Relaxed crystal structures

KNa2AsO4 (I-42m), relaxed in r2SCAN:
{"group": "I-42m", "cell": {"a": 5.72, "c": 7.243}, "sites": [["K", "2a", 0, 0, 0], ["Na", "4d", 0, 0.5, 0.25], ["As", "2b", 0, 0, 0.5], ["O", "8i", 0.1736, 0.1736, 0.6322]]}
